Relaxed structures from a DFT study of Ti on Mo's site beside O on S's site in free-standing monolayer 2H-MoS2

They can include metastable forms and reference structures, such as a clean host or a free molecule. Learned potentials proposed many of the starting structures, and made any amorphous part.

A slab (Mo35OS71Ti), relaxed in HSE06:
108
Lattice="18.902 0 0 -9.451 16.3696 0 0 0 19" pbc="T T F"
S 0 1.854 7.838
S 3.153 1.828 8.013
S 15.749 1.828 8.014
S -1.593 4.561 7.999
S 1.593 4.561 7.999
S 4.737 4.552 8.044
S 14.165 4.552 8.044
S -3.156 7.279 8.042
S 0 7.293 8.022
S 3.156 7.279 8.041
S -1.575 10.007 8.049
S 1.574 10.007 8.048
S -4.688 15.454 8.044
S 4.688 15.454 8.045
S 6.304 1.825 8.056
S 9.451 1.826 8.065
S 12.598 1.825 8.057
S 7.88 4.552 8.063
S 11.023 4.552 8.064
S 6.306 7.279 8.061
S 9.451 7.28 8.068
S 12.596 7.279 8.062
S -4.721 9.998 8.059
S 4.721 9.998 8.058
S 7.879 10.009 8.066
S 11.023 10.009 8.066
S -6.271 12.714 8.058
S -3.135 12.727 8.054
S 0 12.732 8.055
S 3.135 12.727 8.054
S 6.271 12.714 8.058
S 9.451 12.759 8.068
S -7.842 15.448 8.071
S 7.842 15.448 8.071
S -1.564 15.462 8.056
S 1.564 15.462 8.056
Mo -1.522 2.72 9.493
Mo 1.522 2.72 9.492
Mo 0 5.455 9.544
Mo 3.181 0.006 9.575
Mo 6.315 0.003 9.601
Mo 9.451 0.003 9.609
Mo 12.587 0.003 9.601
Mo 15.721 0.006 9.575
Ti 0 0.137 9.571
Mo 4.706 2.733 9.587
Mo 7.872 2.734 9.61
Mo 11.03 2.734 9.61
Mo 14.196 2.733 9.588
Mo -3.148 5.452 9.578
Mo 3.148 5.452 9.577
Mo 6.3 5.459 9.605
Mo 9.451 5.46 9.615
Mo 12.602 5.459 9.606
Mo -4.721 8.18 9.604
Mo -1.573 8.18 9.587
Mo 1.573 8.18 9.586
Mo 4.721 8.18 9.603
Mo 7.876 8.19 9.614
Mo 11.026 8.19 9.614
Mo -6.292 10.905 9.609
Mo -3.143 10.909 9.604
Mo 0 10.91 9.6
Mo 3.143 10.909 9.603
Mo 6.292 10.905 9.609
Mo 9.451 10.933 9.613
Mo -7.828 13.638 9.601
Mo -4.704 13.638 9.601
Mo -1.569 13.641 9.605
Mo 1.569 13.641 9.605
Mo 4.704 13.638 9.601
Mo 7.828 13.639 9.601
O 0 1.826 10.504
S 3.073 1.834 11.101
S 6.281 1.825 11.145
S 12.621 1.825 11.146
S 15.829 1.834 11.102
S -1.544 4.504 11.084
S 1.545 4.503 11.084
S 4.708 4.545 11.138
S 14.195 4.545 11.139
S -3.137 7.26 11.139
S 0 7.252 11.121
S 3.137 7.26 11.139
S -1.57 9.991 11.145
S 1.57 9.991 11.145
S 9.451 12.771 11.144
S -7.852 15.483 11.087
S -4.708 15.469 11.14
S 4.708 15.469 11.141
S 7.852 15.483 11.087
S 9.451 1.824 11.157
S 7.87 4.55 11.159
S 11.031 4.55 11.16
S 6.295 7.275 11.156
S 9.451 7.28 11.162
S 12.607 7.275 11.156
S -4.714 9.995 11.154
S 4.714 9.994 11.154
S 7.876 10.013 11.159
S 11.026 10.013 11.159
S -6.27 12.723 11.151
S -3.138 12.728 11.154
S 0 12.726 11.153
S 3.138 12.727 11.154
S 6.271 12.723 11.151
S -1.571 15.462 11.155
S 1.571 15.462 11.155

A slab (Mo35OS71Ti, net moment 2 μB), relaxed in HSE06:
108
Lattice="18.902 0 0 -9.451 16.3696 0 0 0 19" pbc="T T F"
S 0.004 1.85 7.842
S 3.143 1.819 8.021
S 6.301 1.824 8.05
S 12.6 1.825 8.049
S 15.746 1.834 8.004
S -1.595 4.552 7.996
S 1.586 4.577 7.984
S 4.733 4.551 8.036
S 14.166 4.554 8.041
S -3.157 7.278 8.039
S -0.004 7.294 8.019
S 3.154 7.281 8.039
S -1.577 10.008 8.045
S 1.574 10.009 8.043
S -6.283 12.717 8.047
S 0.001 12.734 8.05
S 3.143 12.732 8.048
S 6.281 12.719 8.044
S -4.693 15.446 8.031
S 7.868 15.446 8.036
S 1.571 15.463 8.05
S 4.712 15.463 8.037
S 9.452 1.825 8.058
S 7.878 4.549 8.059
S 11.023 4.551 8.059
S 6.304 7.277 8.056
S 9.451 7.277 8.064
S 12.597 7.277 8.058
S -4.724 9.999 8.056
S 4.724 10.001 8.053
S 7.877 10.003 8.059
S 11.025 10.004 8.064
S -3.142 12.727 8.053
S 9.455 12.741 8.064
S -7.867 15.458 8.063
S -1.566 15.462 8.052
Mo -1.531 2.708 9.493
Mo 1.5 2.756 9.487
Mo -0.003 5.454 9.542
Mo 6.306 0.001 9.595
Mo 9.454 0.003 9.602
Mo 12.599 0.003 9.593
Mo 15.748 0.025 9.564
Ti -0.033 0.125 9.562
Mo 4.705 2.735 9.581
Mo 7.872 2.73 9.604
Mo 11.03 2.732 9.604
Mo 14.194 2.734 9.583
Mo 3.146 5.449 9.573
Mo -3.146 5.452 9.576
Mo 6.295 5.457 9.6
Mo 9.45 5.458 9.61
Mo 12.602 5.457 9.603
Mo -4.722 8.18 9.601
Mo -1.576 8.181 9.584
Mo 1.571 8.183 9.582
Mo 4.721 8.181 9.598
Mo 7.873 8.186 9.609
Mo 11.027 8.186 9.611
Mo -6.294 10.91 9.607
Mo -3.147 10.909 9.6
Mo 0 10.912 9.595
Mo 3.146 10.912 9.597
Mo 6.297 10.909 9.603
Mo 9.448 10.917 9.608
Mo -7.838 13.62 9.6
Mo -4.717 13.641 9.598
Mo -1.57 13.642 9.6
Mo 1.574 13.644 9.598
Mo 4.718 13.643 9.593
Mo 7.837 13.635 9.592
Mo -6.253 16.352 9.574
O 0.021 1.832 10.523
S 3.068 1.824 11.081
S 6.278 1.825 11.139
S 12.622 1.823 11.14
S 15.824 1.835 11.102
S -1.546 4.495 11.087
S 1.538 4.515 11.092
S 4.705 4.543 11.135
S 14.194 4.544 11.136
S -3.138 7.259 11.137
S -0.002 7.254 11.117
S 3.137 7.261 11.132
S -1.571 9.993 11.141
S 1.571 9.995 11.14
S 4.717 9.999 11.147
S -3.143 12.729 11.147
S 0.002 12.729 11.146
S 3.147 12.734 11.145
S 6.281 12.732 11.149
S 9.449 12.755 11.137
S -7.881 15.502 11.102
S -4.711 15.46 11.147
S -1.571 15.463 11.147
S 1.58 15.463 11.147
S 4.735 15.477 11.129
S 7.879 15.486 11.106
S 9.452 1.822 11.151
S 7.869 4.547 11.152
S 11.031 4.547 11.155
S 6.292 7.273 11.151
S 9.45 7.276 11.158
S 12.607 7.273 11.154
S -4.717 9.996 11.152
S 7.872 10.007 11.156
S 11.026 10.007 11.156
S -6.281 12.728 11.158

A slab (Mo35OS71Ti), relaxed in HSE06:
108
Lattice="18.902 0 0 -9.451 16.3696 0 0 0 19" pbc="T T F"
S -0.002 1.859 7.84
S 3.145 1.823 8.02
S 15.746 1.83 8.008
S -1.596 4.559 7.998
S 1.589 4.572 7.994
S 4.734 4.55 8.041
S 14.166 4.554 8.043
S -3.156 7.279 8.041
S -0.003 7.295 8.021
S 3.155 7.281 8.04
S -1.576 10.007 8.048
S 1.574 10.008 8.046
S -4.687 15.448 8.041
S 4.698 15.458 8.039
S 6.302 1.824 8.054
S 9.451 1.825 8.061
S 12.599 1.826 8.053
S 7.879 4.55 8.061
S 11.023 4.551 8.061
S 6.305 7.278 8.059
S 9.451 7.278 8.066
S 12.597 7.278 8.061
S -4.722 9.998 8.058
S 4.722 9.999 8.055
S 7.879 10.006 8.064
S 11.025 10.007 8.065
S -6.277 12.715 8.056
S -3.137 12.725 8.054
S 0 12.732 8.053
S 3.139 12.729 8.051
S 6.276 12.717 8.052
S 9.45 12.749 8.065
S 7.853 15.448 8.054
S -7.852 15.454 8.072
S -1.564 15.461 8.055
S 1.567 15.462 8.052
Mo -1.523 2.715 9.492
Mo 1.509 2.74 9.491
Mo -0.003 5.457 9.544
Mo 6.313 0.003 9.599
Mo 9.453 0.003 9.606
Mo 12.592 0.003 9.596
Mo 15.729 0.015 9.568
Ti -0.025 0.125 9.565
Mo 4.703 2.732 9.585
Mo 7.871 2.732 9.607
Mo 11.03 2.733 9.607
Mo 14.195 2.735 9.585
Mo -3.148 5.453 9.578
Mo 3.148 5.452 9.576
Mo 6.297 5.457 9.603
Mo 9.45 5.459 9.612
Mo 12.602 5.458 9.604
Mo -4.721 8.18 9.603
Mo -1.574 8.181 9.586
Mo 1.572 8.182 9.585
Mo 4.721 8.181 9.601
Mo 7.875 8.188 9.612
Mo 11.026 8.188 9.613
Mo -6.293 10.906 9.609
Mo -3.145 10.909 9.603
Mo 0 10.911 9.598
Mo 3.145 10.91 9.6
Mo 6.293 10.907 9.606
Mo 9.451 10.926 9.611
Mo -7.837 13.634 9.601
Mo -4.707 13.636 9.601
Mo -1.569 13.64 9.603
Mo 1.571 13.642 9.602
Mo 4.71 13.641 9.597
Mo 7.836 13.633 9.596
Mo -6.261 16.36 9.577
O 0.013 1.831 10.507
S 3.068 1.828 11.093
S 6.28 1.825 11.143
S 12.622 1.824 11.142
S 15.826 1.833 11.101
S -1.546 4.5 11.087
S 1.541 4.513 11.087
S 4.706 4.543 11.137
S 14.194 4.545 11.138
S -3.138 7.26 11.139
S -0.002 7.254 11.121
S 3.137 7.261 11.136
S -1.57 9.992 11.144
S 1.571 9.993 11.143
S 3.142 12.731 11.149
S 6.276 12.728 11.149
S 9.446 12.762 11.143
S -7.863 15.492 11.092
S -4.705 15.462 11.144
S 4.719 15.472 11.135
S 7.861 15.486 11.094
S 9.452 1.823 11.154
S 7.869 4.548 11.156
S 11.031 4.549 11.157
S 6.294 7.274 11.154
S 9.45 7.278 11.16
S 12.607 7.274 11.155
S -4.715 9.995 11.154
S 4.716 9.997 11.151
S 7.874 10.01 11.157
S 11.027 10.01 11.159
S -6.276 12.725 11.154
S -3.138 12.727 11.153
S 0.002 12.727 11.15
S -1.569 15.462 11.152
S 1.575 15.462 11.151

A slab (Mo35OS71Ti, charge +2), relaxed in HSE06:
108
Lattice="18.902 0 0 -9.451 16.3696 0 0 0 19" pbc="T T F"
S 0.011 1.857 7.842
S 3.139 1.812 8.018
S 6.302 1.83 8.047
S 9.455 1.828 8.049
S 12.594 1.825 8.041
S 15.743 1.837 8
S 4.741 4.55 8.028
S -1.603 4.556 7.988
S 1.59 4.592 7.973
S 11.02 4.555 8.049
S 14.163 4.554 8.033
S -3.162 7.283 8.026
S -0.002 7.298 8.007
S 3.157 7.282 8.029
S 6.306 7.28 8.045
S 12.593 7.275 8.048
S -4.723 9.996 8.048
S -1.579 10.006 8.035
S 1.573 10.012 8.031
S 4.726 9.999 8.044
S -6.275 12.707 8.047
S -3.14 12.728 8.047
S 0.003 12.734 8.04
S 3.137 12.728 8.037
S 6.272 12.715 8.044
S -4.677 15.445 8.031
S -1.564 15.462 8.047
S 1.566 15.466 8.041
S 4.702 15.464 8.037
S 7.879 4.549 8.051
S 9.453 7.277 8.055
S 7.879 10.002 8.051
S 11.019 10.006 8.058
S 9.463 12.754 8.063
S 7.855 15.442 8.057
S -7.849 15.458 8.094
Mo -1.53 2.711 9.488
Mo 1.508 2.78 9.478
Mo -0.007 5.456 9.532
Mo 6.312 0.01 9.594
Mo 9.452 0.006 9.597
Mo 12.588 0.006 9.589
Mo 15.744 0.021 9.567
Ti -0.039 0.139 9.597
Mo 4.694 2.729 9.579
Mo 7.878 2.729 9.599
Mo 11.03 2.739 9.598
Mo 14.19 2.732 9.578
Mo 3.154 5.446 9.564
Mo -3.15 5.46 9.566
Mo 6.297 5.463 9.593
Mo 9.449 5.459 9.604
Mo 12.599 5.457 9.595
Mo -1.576 8.179 9.574
Mo 1.572 8.189 9.572
Mo 4.722 8.179 9.59
Mo 7.875 8.185 9.603
Mo 11.028 8.187 9.604
Mo 14.176 8.178 9.594
Mo -6.294 10.902 9.603
Mo -3.145 10.909 9.594
Mo -0.002 10.911 9.586
Mo 3.145 10.91 9.589
Mo 6.302 10.904 9.597
Mo 9.444 10.928 9.606
Mo -7.82 13.619 9.606
Mo -4.715 13.639 9.597
Mo -1.565 13.64 9.595
Mo 1.573 13.645 9.592
Mo 4.706 13.639 9.589
Mo 7.825 13.634 9.594
Mo -6.229 16.341 9.584
O 0.036 1.837 10.503
S 3.063 1.823 11.082
S 6.282 1.833 11.137
S 9.456 1.826 11.149
S 12.615 1.824 11.138
S 15.82 1.845 11.102
S -1.551 4.502 11.076
S 1.539 4.53 11.081
S 4.711 4.546 11.131
S 7.869 4.548 11.148
S 14.193 4.548 11.129
S -3.14 7.263 11.132
S 0 7.257 11.11
S 3.137 7.262 11.123
S 6.293 7.276 11.148
S -4.713 9.99 11.148
S -1.571 9.989 11.135
S 1.569 9.996 11.134
S 4.717 9.996 11.141
S -3.137 12.727 11.145
S 0.005 12.727 11.142
S 3.138 12.728 11.143
S 6.267 12.722 11.144
S 9.455 12.76 11.141
S -7.853 15.487 11.098
S -1.566 15.461 11.145
S 1.573 15.465 11.145
S 4.718 15.475 11.126
S 7.852 15.469 11.099
S 11.028 4.552 11.152
S 9.452 7.276 11.154
S 12.604 7.27 11.15
S 7.871 10.003 11.154
S 11.022 10.006 11.153
S -6.268 12.71 11.158
S -4.685 15.455 11.152

A slab (Mo35OS71Ti, charge -1, net moment 1 μB), relaxed in r2SCAN+rVV10:
108
Lattice="19.0338 0 0 -9.5169 16.4837 0 0 0 19" pbc="T T F"
S 0.001 1.858 7.826
S 3.17 1.84 8.007
S 12.691 1.835 8.048
S 15.865 1.84 8.004
S -1.599 4.589 7.993
S 1.6 4.589 7.995
S 4.764 4.583 8.043
S 14.27 4.583 8.039
S -3.175 7.329 8.04
S 0 7.341 8.022
S 3.175 7.328 8.042
S -1.586 10.076 8.046
S 1.586 10.075 8.046
S -6.328 12.81 8.049
S -3.163 12.816 8.05
S -0.001 12.82 8.05
S 3.163 12.816 8.048
S 6.328 12.809 8.047
S -7.918 15.558 8.038
S -4.736 15.562 8.034
S 1.579 15.568 8.049
S 4.737 15.562 8.031
S 7.92 15.559 8.037
S 6.343 1.835 8.051
S 9.516 1.836 8.059
S 7.931 4.581 8.062
S 11.101 4.581 8.06
S 6.346 7.328 8.06
S 9.517 7.329 8.066
S 12.687 7.329 8.059
S -4.755 10.07 8.055
S 4.755 10.069 8.055
S 7.931 10.076 8.062
S 11.103 10.077 8.062
S 9.517 12.833 8.056
S -1.58 15.568 8.051
Ti 0 0.122 9.544
Mo -1.522 2.732 9.493
Mo 1.523 2.732 9.495
Mo 3.186 0.007 9.569
Mo 6.348 -0.001 9.602
Mo 9.517 0 9.609
Mo 12.686 -0.001 9.598
Mo 15.848 0.007 9.566
Mo 7.925 2.748 9.613
Mo 11.109 2.748 9.611
Mo 4.736 2.75 9.591
Mo 14.298 2.75 9.586
Mo -3.164 5.488 9.583
Mo 0 5.49 9.551
Mo 3.164 5.488 9.586
Mo 6.34 5.494 9.612
Mo 9.517 5.495 9.619
Mo 12.694 5.494 9.609
Mo -4.752 8.238 9.609
Mo -1.583 8.238 9.593
Mo 1.583 8.238 9.594
Mo 4.752 8.238 9.61
Mo 7.929 8.245 9.619
Mo 11.105 8.245 9.618
Mo -6.337 10.987 9.612
Mo -3.167 10.987 9.608
Mo 0 10.987 9.604
Mo 3.167 10.987 9.607
Mo 6.336 10.987 9.611
Mo 9.517 11.001 9.614
Mo -7.906 13.735 9.597
Mo -4.747 13.736 9.602
Mo -1.582 13.735 9.607
Mo 1.582 13.735 9.606
Mo 4.747 13.736 9.599
Mo 7.906 13.735 9.596
O 0 1.839 10.527
S 3.087 1.84 11.108
S 15.946 1.84 11.105
S -1.551 4.525 11.101
S 1.55 4.526 11.102
S 14.298 4.571 11.149
S 0 7.301 11.136
S -7.94 15.609 11.104
S -4.763 15.578 11.147
S 4.763 15.579 11.143
S 7.94 15.609 11.101
S 6.319 1.833 11.156
S 9.518 1.832 11.166
S 12.716 1.833 11.152
S 4.736 4.572 11.152
S 7.924 4.577 11.17
S 11.111 4.577 11.169
S -3.157 7.309 11.152
S 3.157 7.309 11.154
S 6.337 7.325 11.169
S 9.517 7.329 11.174
S 12.697 7.324 11.168
S -4.749 10.069 11.166
S -1.582 10.063 11.158
S 1.582 10.064 11.158
S 4.749 10.07 11.166
S 7.929 10.083 11.169
S 11.105 10.083 11.17
S -6.331 12.825 11.161
S -3.167 12.82 11.163
S 0.001 12.817 11.162
S 3.167 12.821 11.16
S 6.331 12.826 11.159
S 9.516 12.851 11.152
S -1.587 15.569 11.163
S 1.589 15.569 11.161

A slab (Mo35OS71Ti, charge -1, net moment 1 μB), relaxed in HSE06:
108
Lattice="18.902 0 0 -9.451 16.3696 0 0 0 19" pbc="T T F"
S 0 1.84 7.838
S 3.15 1.829 8.012
S 15.752 1.829 8.012
S -1.588 4.554 8.001
S 1.588 4.554 8
S 4.732 4.552 8.046
S 14.17 4.552 8.046
S -3.153 7.277 8.046
S 0 7.289 8.027
S 3.153 7.277 8.045
S -7.864 15.45 8.047
S 7.864 15.45 8.048
S -4.705 15.456 8.04
S 4.705 15.456 8.041
S 6.3 1.823 8.055
S 9.451 1.823 8.065
S 12.602 1.823 8.056
S 7.878 4.55 8.065
S 11.024 4.55 8.066
S 6.303 7.278 8.064
S 9.451 7.278 8.07
S 12.599 7.278 8.064
S -4.721 10 8.061
S -1.575 10.007 8.052
S 1.575 10.007 8.051
S 4.721 10 8.061
S 7.877 10.007 8.067
S 11.026 10.007 8.067
S -6.279 12.72 8.052
S -3.14 12.729 8.056
S 0 12.732 8.056
S 3.141 12.729 8.056
S 6.279 12.72 8.053
S 9.451 12.747 8.066
S -1.569 15.46 8.056
S 1.569 15.461 8.057
Ti 0 0.136 9.549
Mo -1.519 2.712 9.496
Mo 1.52 2.712 9.495
Mo 0 5.451 9.549
Mo 3.165 0.013 9.568
Mo 6.305 0 9.599
Mo 9.451 0.001 9.608
Mo 12.597 0 9.599
Mo 15.737 0.013 9.568
Mo 4.706 2.734 9.586
Mo 7.871 2.73 9.609
Mo 11.031 2.73 9.61
Mo 14.196 2.734 9.587
Mo -3.143 5.45 9.581
Mo 3.143 5.45 9.581
Mo 6.297 5.457 9.607
Mo 9.451 5.458 9.616
Mo 12.605 5.457 9.607
Mo -4.719 8.18 9.606
Mo -1.572 8.181 9.59
Mo 1.572 8.181 9.59
Mo 4.719 8.18 9.606
Mo 7.874 8.188 9.615
Mo 11.028 8.189 9.615
Mo -6.292 10.91 9.609
Mo -3.144 10.911 9.605
Mo 0 10.911 9.601
Mo 3.145 10.911 9.605
Mo 6.293 10.91 9.609
Mo 9.451 10.923 9.612
Mo -7.84 13.636 9.597
Mo -4.714 13.641 9.599
Mo -1.571 13.641 9.605
Mo 1.571 13.641 9.605
Mo 4.714 13.641 9.6
Mo 7.841 13.636 9.597
O 0 1.826 10.527
S 3.072 1.831 11.099
S 6.277 1.822 11.143
S 12.625 1.822 11.144
S 15.83 1.831 11.1
S -1.541 4.495 11.093
S 1.542 4.495 11.093
S 4.705 4.542 11.139
S 14.197 4.542 11.14
S 0 7.25 11.124
S -3.135 7.258 11.141
S 3.135 7.258 11.141
S -1.571 9.993 11.147
S 1.571 9.993 11.147
S 9.451 12.763 11.14
S -7.881 15.494 11.097
S -4.73 15.473 11.137
S 4.73 15.473 11.137
S 7.882 15.494 11.098
S 9.451 1.82 11.155
S 7.869 4.547 11.158
S 11.033 4.547 11.158
S 6.293 7.274 11.157
S 9.451 7.278 11.162
S 12.609 7.274 11.157
S -4.716 9.998 11.154
S 4.716 9.998 11.154
S 7.874 10.012 11.159
S 11.028 10.012 11.159
S -6.282 12.733 11.153
S -3.145 12.732 11.152
S 0 12.728 11.152
S 3.145 12.732 11.152
S 6.282 12.733 11.153
S -1.577 15.462 11.152
S 1.577 15.462 11.153

A slab (Mo35OS71Ti, charge -2), relaxed in r2SCAN+rVV10:
108
Lattice="19.0338 0 0 -9.5169 16.4837 0 0 0 19" pbc="T T F"
S 0.001 1.844 7.826
S 3.166 1.841 8.006
S 6.339 1.833 8.05
S 12.694 1.833 8.046
S 15.869 1.841 8.002
S -1.594 4.583 7.995
S 1.596 4.583 7.997
S 4.76 4.583 8.044
S 14.273 4.584 8.04
S -3.173 7.328 8.043
S 0 7.339 8.026
S 3.173 7.327 8.045
S -1.586 10.076 8.048
S 1.586 10.075 8.048
S -6.341 12.817 8.045
S -0.001 12.819 8.05
S 3.168 12.816 8.048
S 6.341 12.816 8.043
S 9.517 12.821 8.048
S -7.935 15.562 8.012
S -4.749 15.561 8.029
S -1.584 15.566 8.05
S 1.583 15.566 8.048
S 4.749 15.561 8.025
S 7.937 15.562 8.01
S 9.516 1.833 8.059
S 7.93 4.58 8.064
S 11.103 4.58 8.062
S 6.344 7.328 8.063
S 9.517 7.328 8.068
S 12.689 7.329 8.061
S -4.756 10.073 8.056
S 4.756 10.072 8.056
S 7.929 10.075 8.063
S 11.105 10.076 8.063
S -3.169 12.817 8.05
Ti 0 0.101 9.521
Mo -1.517 2.725 9.495
Mo 1.517 2.725 9.497
Mo 3.175 0.008 9.561
Mo 15.859 0.009 9.558
Mo 4.735 2.75 9.589
Mo 7.924 2.745 9.612
Mo 11.11 2.745 9.61
Mo 14.299 2.75 9.584
Mo -3.16 5.486 9.585
Mo 0 5.488 9.555
Mo 3.16 5.487 9.588
Mo 6.337 5.494 9.613
Mo 9.517 5.494 9.62
Mo 12.696 5.494 9.61
Mo -4.75 8.239 9.61
Mo -1.582 8.238 9.596
Mo 1.582 8.238 9.596
Mo 4.75 8.24 9.612
Mo 7.927 8.244 9.62
Mo 11.106 8.244 9.62
Mo -6.336 10.993 9.612
Mo -3.168 10.987 9.608
Mo 0 10.987 9.605
Mo 3.168 10.987 9.607
Mo 6.336 10.994 9.611
Mo 9.517 10.996 9.613
Mo -7.929 13.734 9.591
Mo -4.756 13.738 9.599
Mo -1.585 13.734 9.606
Mo 1.585 13.734 9.604
Mo 4.756 13.738 9.596
Mo 7.929 13.734 9.59
Mo -3.176 16.479 9.599
Mo 0 16.481 9.607
Mo 3.176 16.479 9.595
O 0 1.838 10.541
S 3.085 1.835 11.103
S 12.72 1.829 11.149
S 15.948 1.835 11.1
S -1.549 4.519 11.107
S 1.548 4.519 11.109
S 14.3 4.568 11.148
S 0 7.3 11.138
S -7.966 15.624 11.111
S -4.78 15.579 11.143
S 4.78 15.58 11.139
S 7.965 15.624 11.108
S 6.315 1.829 11.153
S 9.518 1.828 11.163
S 4.733 4.569 11.152
S 7.923 4.574 11.17
S 11.112 4.574 11.168
S -3.156 7.308 11.154
S 3.156 7.309 11.155
S 6.335 7.325 11.17
S 9.517 7.328 11.174
S 12.699 7.324 11.168
S -4.751 10.073 11.166
S -1.582 10.065 11.159
S 1.582 10.065 11.159
S 4.751 10.074 11.166
S 7.927 10.085 11.169
S 11.106 10.084 11.169
S -6.348 12.837 11.159
S -3.174 12.823 11.16
S 0.001 12.818 11.161
S 3.174 12.824 11.158
S 6.347 12.838 11.157
S 9.516 12.846 11.152
S -1.592 15.567 11.159
S 1.594 15.568 11.157

A slab (Mo35OS71Ti, charge -2), relaxed in HSE06:
108
Lattice="18.902 0 0 -9.451 16.3696 0 0 0 19" pbc="T T F"
S 0 1.831 7.838
S 3.145 1.828 8.011
S 15.757 1.829 8.012
S -1.584 4.55 8.002
S 1.584 4.55 8.002
S 4.729 4.552 8.045
S 14.173 4.552 8.047
S -3.151 7.277 8.048
S 0 7.288 8.03
S 3.152 7.277 8.048
S -7.882 15.455 8.019
S -4.716 15.453 8.033
S 4.716 15.454 8.035
S 7.881 15.455 8.019
S 6.298 1.82 8.052
S 9.452 1.82 8.064
S 12.605 1.821 8.054
S 7.876 4.548 8.067
S 11.026 4.549 8.067
S 6.301 7.278 8.066
S 9.451 7.278 8.073
S 12.601 7.278 8.066
S -4.724 10.003 8.061
S -1.575 10.007 8.053
S 1.575 10.007 8.053
S 4.724 10.003 8.061
S 7.874 10.005 8.069
S 11.028 10.006 8.069
S -6.298 12.728 8.051
S -3.147 12.728 8.055
S 0 12.731 8.056
S 3.147 12.729 8.056
S 6.298 12.728 8.051
S 9.451 12.731 8.056
S -1.572 15.458 8.055
S 1.573 15.458 8.055
Ti 0 0.101 9.523
Mo -1.511 2.708 9.496
Mo 1.511 2.707 9.495
Mo 3.157 0.01 9.559
Mo 15.746 0.011 9.561
Mo 4.705 2.732 9.582
Mo 7.87 2.727 9.607
Mo 11.033 2.727 9.608
Mo 14.198 2.733 9.584
Mo -3.14 5.449 9.583
Mo 3.14 5.449 9.581
Mo 0 5.451 9.552
Mo 6.294 5.456 9.607
Mo 9.451 5.456 9.616
Mo 12.607 5.456 9.608
Mo -4.718 8.182 9.607
Mo -1.572 8.181 9.592
Mo 1.572 8.181 9.592
Mo 4.718 8.182 9.607
Mo 7.873 8.187 9.616
Mo 11.029 8.187 9.616
Mo -6.293 10.916 9.609
Mo -3.146 10.911 9.605
Mo 0 10.911 9.602
Mo 3.146 10.911 9.605
Mo 6.293 10.916 9.609
Mo 9.451 10.918 9.611
Mo -4.724 13.643 9.596
Mo -1.574 13.639 9.603
Mo 1.574 13.64 9.603
Mo 4.724 13.643 9.596
Mo 7.876 13.636 9.59
Mo 11.026 13.636 9.59
Mo -3.153 16.365 9.594
Mo 0 16.368 9.605
Mo 3.154 16.366 9.595
O 0 1.826 10.533
S 3.069 1.823 11.091
S 6.273 1.817 11.139
S 12.63 1.818 11.14
S 15.833 1.824 11.092
S -1.539 4.491 11.097
S 1.54 4.491 11.096
S 4.702 4.538 11.137
S 14.2 4.539 11.139
S 0 7.25 11.126
S -3.135 7.258 11.142
S 3.135 7.257 11.141
S -1.572 9.995 11.147
S 1.572 9.995 11.147
S -6.304 12.748 11.148
S -3.153 12.735 11.148
S 3.153 12.735 11.148
S 6.304 12.748 11.148
S 9.451 12.754 11.142
S -7.908 15.514 11.103
S -4.745 15.472 11.131
S -1.581 15.46 11.148
S 1.581 15.46 11.148
S 4.746 15.472 11.132
S 7.908 15.514 11.104
S 9.451 1.817 11.152
S 7.867 4.543 11.156
S 11.034 4.543 11.157
S 6.291 7.273 11.157
S 9.451 7.277 11.162
S 12.611 7.274 11.157
S -4.719 10.003 11.155
S 4.719 10.003 11.155
S 7.872 10.013 11.158
S 11.03 10.013 11.158
S 0 12.73 11.15
